Relaxed surfaces of CeAg2Si2 (I4/mmm)

Miller indices refer to the conventional cell with roughly a = 4.2 Å, c = 10.6 Å. A slab's termination, or an adsorbate's site, needn't be the most stable one. Unless it was free, the lattice is the bulk crystal's, which may come from another functional.

A (112) slab (8 Ag, 4 Ce and 8 Si atoms, net moment 0.3 μB), relaxed in r2SCAN:
20
Lattice="6.0022 0 0 0 6.1331 0 0 0 24.5679" pbc="T T F"
Si 3.001 3.969 7.792
Ce 0 2.967 8.402
Ag 1.533 5.959 8.414
Ag 4.469 5.959 8.414
Si 3.001 1.93 8.833
Si 0 5.415 10.381
Ag 1.521 1.335 10.958
Ag 4.482 1.335 10.958
Ce 3.001 4.366 11.048
Si 0 3.379 11.512
Si 3.001 0.757 13.049
Ce 0 5.903 13.524
Ag 1.475 2.8 13.607
Ag 4.527 2.8 13.607
Si 3.001 4.849 14.18
Si 0 2.214 15.743
Ag 1.46 4.323 16.147
Ag 4.542 4.323 16.147
Ce 3.001 1.173 16.157
Si 0 0.182 16.805

A (103) slab (16 Ag, 8 Ce and 16 Si atoms), relaxed in r2SCAN:
40
Lattice="8.4871 0 0 2.1236 8.3145 0 0 0 25.1354" pbc="T T F"
Ag 2.12 1.681 8.033
Ag 6.364 1.681 8.033
Si 4.244 7.319 8.1
Si 8.488 7.319 8.1
Ce 2.121 5.165 8.54
Ce 6.364 5.165 8.54
Si 4.242 2.839 8.769
Si 8.486 2.839 8.769
Ag 4.242 0.108 8.986
Ag 8.486 0.108 8.986
Ag 4.243 6.786 10.625
Ag 8.487 6.786 10.625
Si 4.243 4.158 10.692
Si 8.487 4.158 10.692
Ce 2.121 1.775 11.159
Ce 6.364 1.775 11.159
Si 2.121 7.759 11.676
Si 6.365 7.759 11.676
Ag 2.121 5.136 11.91
Ag 6.365 5.136 11.91
Ag 4.243 3.564 13.225
Ag 8.487 3.564 13.225
Si 4.243 0.941 13.46
Si 8.487 0.941 13.46
Ce 4.244 6.925 13.976
Ce 8.488 6.925 13.976
Si 2.122 4.542 14.444
Si 6.365 4.542 14.444
Ag 2.122 1.914 14.51
Ag 6.365 1.914 14.51
Ag 4.242 0.278 16.15
Ag 8.486 0.278 16.15
Si 2.122 5.861 16.366
Si 6.366 5.861 16.366
Ce 4.244 3.535 16.595
Ce 8.488 3.535 16.595
Si 2.121 1.381 17.035
Si 6.364 1.381 17.035
Ag 4.244 7.019 17.103
Ag 8.488 7.019 17.103

A (110) slab (16 Ag, 8 Ce and 16 Si atoms, net moment 4.3 μB), relaxed in r2SCAN:
40
Lattice="6.0004 0 0 0 10.6984 0 0 0 27.5844" pbc="T T F"
Si 3 4.217 7.821
Si 3 6.481 7.821
Ce 0 5.349 7.867
Ag 1.515 2.741 9.288
Ag 4.486 2.741 9.288
Ag 1.515 7.957 9.288
Ag 4.486 7.957 9.288
Si 3 1.158 10.69
Si 3 9.541 10.69
Ce 0 0 10.837
Si 0 4.182 10.782
Si 0 6.517 10.782
Ce 3 5.349 10.888
Ag 1.515 2.656 12.294
Ag 4.485 2.656 12.294
Ag 1.515 8.043 12.294
Ag 4.485 8.043 12.294
Ce 3 0 13.793
Si 0 1.161 13.773
Si 3 4.188 13.811
Ce 0 5.349 13.791
Si 3 6.511 13.811
Si 0 9.537 13.773
Ag 1.485 2.694 15.29
Ag 4.516 2.694 15.29
Ag 1.485 8.005 15.29
Ag 4.516 8.005 15.29
Ce 0 0 16.696
Ce 3 5.349 16.748
Si 3 1.167 16.802
Si 3 9.531 16.802
Si 0 4.192 16.894
Si 0 6.507 16.894
Ag 1.485 2.608 18.296
Ag 4.515 2.608 18.296
Ag 1.485 8.09 18.296
Ag 4.515 8.09 18.296
Ce 3 0 19.717
Si 0 1.132 19.764
Si 0 9.566 19.764

A (001) slab (8 Ag, 4 Ce and 8 Si atoms, net moment 2.3 μB), relaxed in r2SCAN with the first 10 atoms held:
20
Lattice="6.0004 0 0 0 6.0022 0 0 0 24.7666" pbc="T T F"
Ce 3 0 10.465
Ce 0 3.001 10.465
Si 0 0 11.627
Si 3 3.001 11.627
Ag 1.5 1.501 13.139
Ag 4.5 1.501 13.139
Ag 1.5 4.502 13.139
Ag 4.5 4.502 13.139
Si 3 0 14.651
Si 0 3.001 14.651
Ag 1.498 1.502 7.91
Ag 4.502 1.502 7.91
Ag 1.498 4.5 7.91
Ag 4.502 4.5 7.91
Si 0 0 9.283
Si 3 3.001 9.283
Ce 0 0 15.987
Ce 3 3.001 15.987
Si 3 0 16.92
Si 0 3.001 16.921
